Relaxed surfaces of Fe2GeO5 (Pmc21)

Miller indices refer to the conventional cell with roughly a = 14.8 Å, b = 5.8 Å, c = 5.3 Å. A slab's termination, or an adsorbate's site, needn't be the most stable one. Unless it was free, the lattice is the bulk crystal's, which may come from another functional.

A (100) slab (8 Fe, 4 Ge and 20 O atoms), relaxed in r2SCAN:
32
Lattice="5.2777 0 0 0 5.7942 0 0 0 28.891" pbc="T T F"
O 3.859 5.773 7.669
Fe 2.697 0.689 8.903
Fe 5.019 5.128 8.947
O 0.83 0.848 9.332
O 3.528 2.221 9.556
O 0.862 3.783 9.62
O 3.429 5.137 10.073
Fe 0.025 2.259 10.36
Fe 2.62 3.537 10.598
O 1.549 2.165 11.658
O 4.191 3.306 11.864
O 5.082 0.325 12.481
O 2.407 5.196 12.645
Ge 1.45 0.872 12.814
Ge 4.105 4.712 12.873
O 1.762 1.556 14.384
O 4.401 4.23 14.525
Ge 1.468 1.074 16.036
Ge 4.09 4.914 16.096
O 5.047 0.589 16.264
O 2.444 5.461 16.429
O 1.553 2.48 17.045
O 4.189 3.621 17.251
Fe 5.26 2.249 18.311
Fe 2.665 3.527 18.55
O 0.792 0.649 18.837
O 3.502 2.004 19.29
O 0.89 3.565 19.353
O 3.47 4.939 19.577
Fe 2.382 0.658 19.963
Fe 0.06 5.097 20.006
O 1.222 0.012 21.241

A (100) slab (8 Fe, 4 Ge and 20 O atoms), relaxed in r2SCAN with the first 16 atoms held:
32
Lattice="5.2777 0 0 0 5.7942 0 0 0 28.7435" pbc="T T F"
O 1.856 1.473 11.875
O 4.495 4.322 11.875
Ge 1.553 0.96 13.511
Ge 4.192 4.834 13.511
O 5.162 0.465 13.858
O 2.524 5.329 13.858
O 1.648 2.312 14.571
O 4.287 3.483 14.571
Fe 0.098 2.213 15.853
Fe 2.737 3.581 15.853
O 3.621 2.124 16.68
O 0.982 3.67 16.68
O 0.845 0.78 16.827
O 3.483 5.015 16.827
Fe 2.637 0.792 17.497
Fe 5.276 5.002 17.497
O 4.921 2.001 7.117
O 2.282 3.793 7.117
Fe 3.433 2.636 7.922
Fe 0.794 3.158 7.922
O 1.986 2.038 9.096
O 4.625 3.756 9.096
O 5.056 0.615 10.064
O 2.417 5.179 10.064
Ge 1.5 0.868 10.278
Ge 4.139 4.926 10.278
O 2.68 0.798 19.293
O 0.041 4.996 19.293
Fe 4.021 0.064 20.491
Fe 1.382 5.73 20.491
O 0.112 0.946 21.291
O 2.75 4.848 21.291

A (010) slab (16 Fe, 8 Ge and 40 O atoms), relaxed in r2SCAN with the first 28 atoms held:
64
Lattice="5.2777 0 0 0 14.751 0 0 0 24.5572" pbc="T T F"
Fe 2.637 1.753 10.174
O 0.845 2.423 10.161
O 0.845 12.328 10.161
Fe 2.637 12.998 10.174
O 2.719 0 10.275
Ge 1.553 5.739 10.342
Ge 1.553 9.012 10.342
O 1.856 7.375 10.854
O 3.621 2.571 11.505
O 3.621 12.18 11.505
Fe 0.098 3.397 11.594
Fe 0.098 11.354 11.594
O 1.648 4.679 11.693
O 1.648 10.072 11.693
O 4.287 4.679 12.864
O 4.287 10.072 12.864
Fe 2.737 3.397 12.963
Fe 2.737 11.354 12.963
O 0.982 2.571 13.052
O 0.982 12.18 13.052
O 4.495 7.375 13.703
Ge 4.192 5.739 14.216
Ge 4.192 9.012 14.216
O 0.08 0 14.282
Fe 5.276 1.753 14.383
O 3.483 2.423 14.396
O 3.483 12.328 14.396
Fe 5.276 12.998 14.383
O 4.074 4.68 6.998
O 4.073 10.071 6.998
O 1.102 2.786 7.326
O 1.102 11.965 7.325
Fe 2.675 3.523 7.557
Fe 2.674 11.228 7.556
O 4.453 7.376 7.856
O 0.248 0 8.318
Ge 4.202 5.73 8.343
Ge 4.202 9.022 8.343
Fe 0.128 1.767 8.469
Fe 0.128 12.983 8.469
O 3.582 2.336 8.629
O 3.582 12.415 8.628
O 2.537 5.327 8.94
O 2.538 9.424 8.94
O 5.177 5.42 9.78
O 5.177 9.332 9.779
O 2.538 5.42 14.777
O 2.539 9.332 14.778
O 5.176 5.327 15.618
O 5.176 9.424 15.617
O 0.944 2.336 15.929
O 0.943 12.415 15.929
Fe 2.767 1.767 16.088
Fe 2.767 12.983 16.089
O 2.887 0 16.24
Ge 1.563 5.73 16.214
Ge 1.563 9.022 16.215
O 1.814 7.376 16.701
Fe 0.036 3.523 17.001
Fe 0.035 11.228 17.001
O 3.741 2.786 17.231
O 3.74 11.965 17.232
O 1.435 4.68 17.559
O 1.434 10.071 17.559

A (210) slab (24 Fe, 12 Ge and 60 O atoms), relaxed in r2SCAN with the first 50 atoms held:
96
Lattice="5.2777 0 0 0 18.7585 0 0 0 30.2191" pbc="T T F"
O 2.524 3.953 11.413
O 3.483 12.792 11.437
O 4.287 10.071 11.626
O 1.856 6.709 11.711
O 0.982 0.709 11.851
O 5.162 4.528 12.145
Ge 1.553 5.106 12.319
Fe 2.637 14.29 12.259
O 0.845 13.755 12.663
O 3.483 1.424 13
Ge 4.192 10.073 13.344
Fe 5.276 0.889 13.404
O 2.524 10.651 13.518
O 3.621 14.47 13.811
O 1.648 5.108 14.036
O 4.495 8.47 13.952
O 0.845 2.387 14.226
O 5.162 11.227 14.25
Fe 0.098 13.875 14.392
O 0.08 18.207 14.407
Fe 2.637 1.868 14.65
Fe 0.098 4.038 14.751
Ge 1.553 11.259 14.853
O 4.287 5.831 14.957
O 0.982 15.425 15.028
O 3.621 3.333 15.192
O 1.648 12.927 15.262
Ge 4.192 7.499 15.366
Fe 2.737 14.72 15.468
Fe 5.276 16.891 15.569
O 2.719 0.552 15.812
Fe 2.737 4.884 15.827
O 2.524 7.532 15.969
O 3.483 16.371 15.993
O 4.287 13.651 16.183
O 1.856 10.289 16.267
O 0.982 4.289 16.408
O 5.162 8.107 16.701
Fe 2.637 17.869 16.815
Ge 1.553 8.685 16.875
O 0.845 17.335 17.22
O 3.483 5.003 17.556
Ge 4.192 13.653 17.9
Fe 5.276 4.468 17.96
O 2.524 14.231 18.075
O 3.621 18.049 18.368
O 4.495 12.049 18.508
O 1.648 8.687 18.593
O 0.845 5.967 18.782
O 5.162 14.806 18.807
O 4.803 6.604 7.046
Ge 4.31 6.537 8.641
O 3.183 16.476 8.635
O 2.595 6.823 8.971
O 3.941 10.815 9.172
O 4.623 4.931 9.408
O 5.209 7.693 9.726
Fe 4.517 15.893 9.747
O 0.302 14.5 9.888
O 0.385 17.46 9.945
Fe 0.087 10.065 10.019
Fe 2.212 17.036 10.054
Ge 1.648 7.577 10.192
Fe 4.999 0.351 10.403
O 4.234 2.252 10.408
O 1.032 11.706 10.446
O 1.822 9.285 10.465
O 3.149 18.621 10.503
Fe 2.838 11.127 10.62
Ge 4.204 3.978 10.761
Fe 0.053 13.143 11.009
O 3.07 15.741 11.18
Fe 2.645 1.449 11.386
Fe 0.006 17.31 18.833
O 0.43 3.017 19.039
Fe 2.692 5.616 19.21
Ge 1.565 14.78 19.458
Fe 0.199 7.632 19.599
O 0.51 0.138 19.716
O 3.671 7.052 19.773
O 4.461 9.474 19.754
O 1.595 16.506 19.811
Fe 2.36 18.408 19.816
Ge 4.286 11.182 20.027
Fe 4.85 1.722 20.165
Fe 2.725 8.694 20.2
O 3.024 1.298 20.274
O 2.94 4.259 20.331
Fe 1.878 2.866 20.472
O 2.57 11.066 20.493
O 1.984 13.828 20.811
O 1.302 7.944 21.048
O 5.234 11.936 21.248
O 0.543 2.283 21.584
Ge 1.67 12.222 21.578
O 2.162 12.155 23.174
